Relaxed structures: R-3m Bi2Se3(0001) on Fm-3m LiI(111)

2 cells of Bi2Se3(0001) on 2 of LiI(111), with [1-210] along [1-10]; the film is strained by +1.8% and +1.8% in the plane and −1.7% along its normal. The learned potential PET-MAD placed the film on the substrate, for up to three pairs of terminations. DFT then relaxed up to 6 Å on each side of the interface, with the rest of the substrate held and the rest of the film rigid, and the same atoms of each slab alone.

The interface (12 Bi, 12 I, 12 Li and 18 Se atoms), relaxed in r2SCAN+rVV10:
54
Lattice="-2.1108 3.6559 0 -6.3323 -3.6559 0 0 0 60.48" pbc="T T F"
Li -0.057 -0.032 6.653
I -2.192 -1.262 7.433
I -6.25 -1.173 7.362
Li -2.219 1.163 9.018
Li -4.148 -2.389 9.213
I -2.111 3.654 10.806
I -4.224 -0.002 10.872
Li -6.332 -1.219 12.535
Li -2.111 -1.219 12.535
I -4.221 -2.437 14.258
I -2.111 1.219 14.258
Li -4.222 0 15.982
Li 0 0 15.982
I -6.332 -1.219 17.705
I -2.111 -1.219 17.705
Li -4.221 -2.437 19.428
Li -2.111 1.219 19.428
I -2.112 3.652 21.107
I -4.222 -0.004 21.168
Li -6.388 -1.254 22.767
Li -4.112 2.493 22.964
I -6.418 1.158 24.598
I -2.034 1.253 24.585
Li -4.17 0.019 25.39
Se -2.135 3.61 27.873
Se -4.229 -0.036 27.974
Bi -6.388 -1.283 29.411
Bi -4.2 2.416 29.441
Se -6.353 1.175 31.331
Se -2.125 1.179 31.322
Bi -4.243 -0.044 33.232
Bi -2.132 3.612 33.232
Se -6.352 -1.262 34.754
Se -4.241 2.394 34.754
Se -6.359 1.172 37.468
Se -2.137 1.172 37.468
Bi -4.248 -0.049 38.989
Bi -2.137 3.607 38.989
Se -6.355 -1.265 40.893
Se -4.245 2.39 40.893
Bi -6.354 1.175 42.803
Bi -2.132 1.175 42.803
Se -4.241 -0.043 44.324
Se -2.13 3.613 44.324
Se -6.359 -1.265 47.038
Se -4.248 2.391 47.038
Bi -6.359 1.17 48.559
Bi -2.137 1.17 48.559
Se -4.249 -0.048 50.444
Se -2.139 3.608 50.444
Bi -6.359 -1.264 52.357
Bi -4.248 2.392 52.357
Se -6.359 1.173 53.856
Se -2.138 1.173 53.856

The slab of Fm-3m LiI(111) alone (12 I and 12 Li atoms), relaxed in r2SCAN+rVV10:
24
Lattice="-2.1108 3.6559 0 -6.3323 -3.6559 0 0 0 32" pbc="T T F"
Li -0.057 -0.032 6.672
I -6.25 -1.173 7.381
I -2.192 -1.262 7.451
Li -2.219 1.163 9.037
Li -4.148 -2.389 9.232
I -2.111 3.654 10.825
I -4.224 -0.002 10.89
Li -6.332 -1.219 12.553
Li -2.111 -1.219 12.553
I -4.221 -2.437 14.277
I -2.111 1.219 14.277
Li -4.222 0 16
Li 0 0 16
I -6.332 -1.219 17.724
I -2.111 -1.219 17.724
Li -4.221 -2.437 19.447
Li -2.111 1.219 19.447
I -2.114 3.649 21.101
I -4.237 -0.016 21.174
Li -6.403 -1.255 22.798
Li -4.087 2.505 22.933
I -2.055 1.24 24.544
I -6.445 1.135 24.63
Li -4.176 0.001 25.328

The strained slab of R-3m Bi2Se3(0001) alone (12 Bi and 18 Se atoms), relaxed in r2SCAN+rVV10:
30
Lattice="-2.1108 3.6559 0 -6.3323 -3.6559 0 0 0 40.32" pbc="T T F"
Se -4.228 -0.044 7.179
Se -2.118 3.612 7.179
Bi -6.34 -1.263 8.691
Bi -4.23 2.393 8.691
Se -6.342 1.172 10.594
Se -2.121 1.172 10.594
Bi -4.234 -0.047 12.496
Bi -2.123 3.608 12.496
Se -6.342 -1.265 14.018
Se -4.232 2.39 14.018
Se -6.349 1.169 16.732
Se -2.128 1.169 16.732
Bi -4.238 -0.052 18.253
Bi -2.128 3.604 18.253
Se -6.346 -1.269 20.157
Se -4.235 2.387 20.157
Bi -6.344 1.171 22.067
Bi -2.123 1.171 22.067
Se -4.232 -0.047 23.589
Se -2.121 3.609 23.589
Se -6.35 -1.269 26.302
Se -4.239 2.387 26.302
Bi -6.349 1.166 27.823
Bi -2.128 1.166 27.823
Se -4.24 -0.052 29.708
Se -2.129 3.604 29.708
Bi -6.35 -1.267 31.621
Bi -4.239 2.389 31.621
Se -6.35 1.169 33.12
Se -2.129 1.169 33.12

The interface (12 Bi, 12 I, 12 Li and 18 Se atoms), relaxed in r2SCAN+rVV10:
54
Lattice="-2.1108 3.6559 0 -6.3323 -3.6559 0 0 0 64" pbc="T T F"
I -2.604 -1.49 7.257
Li -2.768 0.857 8.591
Li -4.075 -2.345 9.344
I -8.428 0.004 10.507
I -4.218 0.007 10.871
Li -6.424 -1.267 12.303
Li -2.02 -1.159 12.435
I -4.221 -2.437 14.11
I -2.111 1.219 14.11
Li -4.222 0 15.834
Li 0 0 15.834
I -6.332 -1.219 17.557
I -2.111 -1.219 17.557
Li -4.221 -2.437 19.281
Li -2.111 1.219 19.281
I -4.222 0 21.004
I 0 0 21.004
Li -6.369 -1.229 22.646
Li -2.018 -1.126 22.827
I -4.223 -2.412 24.244
I -2.101 1.217 24.641
Li -4.346 -0.042 25.768
Li -5.774 -3.217 26.513
I -5.871 -0.842 27.806
Se -1.695 1.637 30.826
Se -3.757 -1.997 30.85
Bi -5.893 -3.226 32.334
Bi -3.781 0.431 32.364
Se -5.91 -0.799 34.236
Se -1.657 -0.783 34.255
Bi -3.787 -2.011 36.155
Bi -1.676 1.645 36.155
Se -5.896 -3.229 37.677
Se -3.785 0.427 37.677
Se -5.903 -0.795 40.391
Se -1.681 -0.795 40.391
Bi -3.792 -2.016 41.912
Bi -1.681 1.64 41.912
Se -5.899 -3.232 43.816
Se -3.789 0.423 43.816
Bi -5.898 -0.793 45.726
Bi -1.676 -0.792 45.726
Se -3.785 -2.01 47.248
Se -1.674 1.646 47.248
Se -5.903 -3.232 49.961
Se -3.792 0.424 49.961
Bi -5.903 -0.797 51.482
Bi -1.681 -0.797 51.482
Se -3.794 -2.015 53.367
Se -1.683 1.64 53.367
Bi -5.903 -3.231 55.28
Bi -3.793 0.425 55.28
Se -5.904 -0.794 56.779
Se -1.682 -0.794 56.779

The slab of Fm-3m LiI(111) alone (12 I and 12 Li atoms), relaxed in r2SCAN+rVV10:
24
Lattice="-2.1108 3.6559 0 -6.3323 -3.6559 0 0 0 33.6" pbc="T T F"
I -2.604 -1.49 6.505
Li -2.768 0.857 7.839
Li -4.075 -2.345 8.592
I -8.428 0.004 9.755
I -4.218 0.007 10.119
Li -6.424 -1.267 11.551
Li -2.02 -1.159 11.683
I -4.221 -2.437 13.358
I -2.111 1.219 13.358
Li -4.222 0 15.082
Li 0 0 15.082
I -6.332 -1.219 16.805
I -2.111 -1.219 16.805
Li -4.221 -2.437 18.529
Li -2.111 1.219 18.529
I -4.222 0 20.252
I 0 0 20.252
Li -6.403 -1.256 21.912
Li -2.018 -1.159 22.059
I -4.226 -2.439 23.489
I -2.123 1.214 23.855
Li -4.364 -0.085 25.015
Li -7.802 0.369 25.764
I -5.848 -0.941 27.095
